Relaxed crystal structures

U2Ru3Ga (R-3m), relaxed in r2SCAN:
{"group": "R-3m", "cell": {"a": 5.582, "c": 11.434}, "sites": [["U", "6c", 0, 0, 0.3708], ["Ga", "3a", 0, 0, 0], ["Ru", "9d", 0.5, 0, 0.5]]}

U2Ru3Ga (R-3m), relaxed in PBEsol:
{"group": "R-3m", "cell": {"a": 5.485, "c": 11.319}, "sites": [["U", "6c", 0, 0, 0.3798], ["Ga", "3a", 0, 0, 0], ["Ru", "9d", 0.5, 0, 0.5]]}

Ta2V3Ga (R-3m), relaxed in r2SCAN:
{"group": "R-3m", "cell": {"a": 4.903, "c": 12.897}, "sites": [["Ta", "6c", 0, 0, 0.3748], ["Ga", "3a", 0, 0, 0], ["V", "9d", 0.5, 0, 0.5]]}

Ta2V3Ga (P63/mmc), relaxed in r2SCAN:
{"group": "P6_3/mmc", "cell": {"a": 4.913, "c": 8.552}, "sites": [["Ta", "4f", "1/3", "2/3", 0.0616], ["Ga", "2a", 0, 0, 0], ["V", "6h", 0.8273, 0.6546, 0.25]]}

U2Os3Ga (P63/mmc), relaxed in r2SCAN:
{"group": "P6_3/mmc", "cell": {"a": 5.545, "c": 7.85}, "sites": [["U", "4f", "1/3", "2/3", 0.0766], ["Ga", "2a", 0, 0, 0], ["Os", "6h", 0.8274, 0.6548, 0.25]]}

Pa2Ru3Ga (P63/mmc), relaxed in r2SCAN:
{"group": "P6_3/mmc", "cell": {"a": 5.671, "c": 7.576}, "sites": [["Pa", "4f", "1/3", "2/3", 0.0579], ["Ga", "2a", 0, 0, 0], ["Ru", "6h", 0.8288, 0.6576, 0.25]]}

Nb2V3Ga (P63/mmc), relaxed in r2SCAN:
{"group": "P6_3/mmc", "cell": {"a": 4.905, "c": 8.653}, "sites": [["Nb", "4f", "1/3", "2/3", 0.061], ["Ga", "2a", 0, 0, 0], ["V", "6h", 0.8283, 0.6566, 0.25]]}

Ta2V3Ga (Cm), relaxed in r2SCAN:
{"group": "Cm", "cell": {"a": 8.839, "b": 4.953, "c": 8.237, "beta": 89.61}, "sites": [["Ta", "2a", 0.3333, 0, 0.062], ["Ta", "2a", 0.3371, 0, 0.4453], ["Ta", "2a", 0.6713, 0, 0.573], ["Ta", "2a", 0.6689, 0, 0.9477], ["Ga", "2a", 0.0059, 0, 0.0047], ["V", "2a", 0.0092, 0, 0.5093], ["Ga", "2a", 0.8294, 0, 0.2628], ["V", "4b", 0.0832, 0.7436, 0.2628], ["V", "2a", 0.18, 0, 0.7522], ["V", "4b", 0.4219, 0.7585, 0.752]]}

Ta2V3Ga (Cmcm), relaxed in r2SCAN:
{"group": "Cmcm", "cell": {"a": 4.971, "b": 9.052, "c": 7.961}, "sites": [["Ta", "8f", 0, 0.3319, 0.062], ["V", "4a", 0, 0, 0], ["Ga", "4c", 0, 0.8185, 0.25], ["V", "8g", 0.7434, 0.0714, 0.25]]}

Ta2V3Ga (Amm2), relaxed in r2SCAN:
{"group": "Amm2", "cell": {"a": 8.122, "b": 5.073, "c": 8.77}, "sites": [["Ta", "4c", 0.1942, 0, 0.332], ["Ta", "4c", 0.3148, 0, 0.662], ["V", "4c", 0.2511, 0, -0.0049], ["V", "2a", 0, 0, 0.8391], ["Ga", "4d", 0, 0.7431, 0.0904], ["V", "2b", 0.5, 0, 0.1593], ["V", "4e", 0.5, 0.7526, 0.4063]]}

Nb2V3Ga (Amm2), relaxed in r2SCAN:
{"group": "Amm2", "cell": {"a": 8.136, "b": 5.117, "c": 8.773}, "sites": [["Nb", "4c", 0.1938, 0, 0.332], ["Nb", "4c", 0.3139, 0, 0.6607], ["V", "4c", 0.2512, 0, -0.0048], ["V", "2a", 0, 0, 0.8393], ["Ga", "4d", 0, 0.7428, 0.0901], ["V", "2b", 0.5, 0, 0.1572], ["V", "4e", 0.5, 0.7526, 0.4051]]}

Nb2V3Ga (Cm), relaxed in r2SCAN:
{"group": "Cm", "cell": {"a": 8.91, "b": 4.91, "c": 8.317, "beta": 89.63}, "sites": [["Nb", "2a", 0.3333, 0, 0.062], ["Nb", "2a", 0.3368, 0, 0.447], ["Nb", "2a", 0.6724, 0, 0.574], ["Nb", "2a", 0.6712, 0, 0.9507], ["Ga", "2a", 0.0054, 0, 0.0067], ["V", "2a", 0.0069, 0, 0.5103], ["Ga", "2a", 0.8289, 0, 0.2638], ["V", "4b", 0.0819, 0.7426, 0.2651], ["V", "2a", 0.1799, 0, 0.7541], ["V", "4b", 0.4232, 0.7582, 0.7532]]}

Nb2V3Ga (R-3m), relaxed in r2SCAN:
{"group": "R-3m", "cell": {"a": 4.904, "c": 38.978}, "sites": [["Nb", "6c", 0, 0, 0.4581], ["Nb", "6c", 0, 0, 0.7641], ["Nb", "6c", 0, 0, 0.6801], ["Ga", "3a", 0, 0, 0], ["Ga", "6c", 0, 0, 0.1108], ["V", "9d", 0.5, 0, 0.5], ["V", "18h", 0.172, 0.828, 0.0555]]}

Nb2V3Ga (R-3m), relaxed in r2SCAN:
{"group": "R-3m", "cell": {"a": 5.063, "c": 37.163}, "sites": [["Nb", "6c", 0, 0, 0.456], ["Nb", "6c", 0, 0, 0.7626], ["Nb", "6c", 0, 0, 0.6807], ["V", "3a", 0, 0, 0], ["V", "6c", 0, 0, 0.1096], ["Ga", "9d", 0.5, 0, 0.5], ["V", "18h", 0.1684, 0.8316, 0.0554]]}
